Computed properties of Rb2MgCrH6 (P-3m1)

This crystal was derived from Cs2MgCrH6 (P-3m1; itself a constructed crystal) by replacing Cs by Rb.

We optimised the atoms and lattice with plane-wave HSE06 in our DFT code, keeping the symmetry. We then ran LDA+SOC (VASP) on the result. For comparison we relaxed it with r2SCAN (our DFT code).

Computing times, on virtual CPUs of a shared AMD EPYC server
Method | k-points | One run
HSE06 (our DFT code) | 5×5×5 | 53 s on 2 CPUs
r2SCAN (our DFT code) | 5×5×5 | 33 s on 1 CPU
LDA+SOC (VASP) | 5×5×5 | not given
LAK (VASP) | 5×5×5 | not given
r2SCANh (VASP) | 3×3×3 | not given
PBEsol+DMFT (w2dynamics) | 6×6×6 | not given
One run is the wall time to compute the 10-atom cell from scratch, at fixed geometry with those k-points, plus any analysis of its bands, orbitals and charges, which differs between methods. Semilocal runs correct the energies, forces and stresses of r2SCANh (VASP) for a coarse k-mesh, and a single run's time leaves them out. DMFT's k-points and times are for primitive cells, which can have fewer atoms, and one run covers its bands and all the iterations of its loop.

Bulk Rb2MgCrH6 was computed with parallel spins. At its relaxed geometry under PBEsol, the lower of two antiparallel starts ends within 15 meV per magnetic atom, so the true order is left open.

Property | Method and value
Band gap (eV) | HSE06 gives 2.00, r2SCAN gives 0.55, LDA+SOC gives 0.03
Formation energy (eV/atom) | HSE06 gives −0.229, r2SCAN gives −0.254
Spin moment per atom (μB) | HSE06 gives 0.20, r2SCAN gives 0.20, LDA+SOC gives 0.20
Volume per atom (Å³) | HSE06 gives 16.10, r2SCAN gives 15.95
Bulk modulus (GPa) | HSE06 gives 20, r2SCAN gives 21

LDA in the program GPAW disagrees on the volume per atom, giving 14.67 Å³. Dynamical mean-field theory (PBEsol+DMFT in w2dynamics; U = 4.5 eV and J = 0.7 eV on Cr d) describes the paramagnet at 600 K. Such results depend on U and J, and a gap is typically 0.6 eV off. The paramagnet is an insulator, whose states are 89% Cr d just below the gap and 81% just above. It has a gap of about 0.5 eV and unscreened d moments of up to 2.2 μB.

At 0 K, PBEsol in our DFT code finds no imaginary vibration at the zone centre.

The crystal is trigonal (P-3m1). Its primitive cell in POSCAR format:
Rb2MgCrH6
1.0
6.0891 0 0
-3.0446 5.2733 0
0 0 5.0132
H Mg Cr Rb
6 1 1 2
Direct
0.1338 0.8662 0.7177
0.8662 0.1338 0.2823
0.1338 0.2676 0.7177
0.8662 0.7324 0.2823
0.7324 0.8662 0.7177
0.2676 0.1338 0.2823
0 0 0
0 0 0.5
0.3333 0.6667 0.2863
0.6667 0.3333 0.7137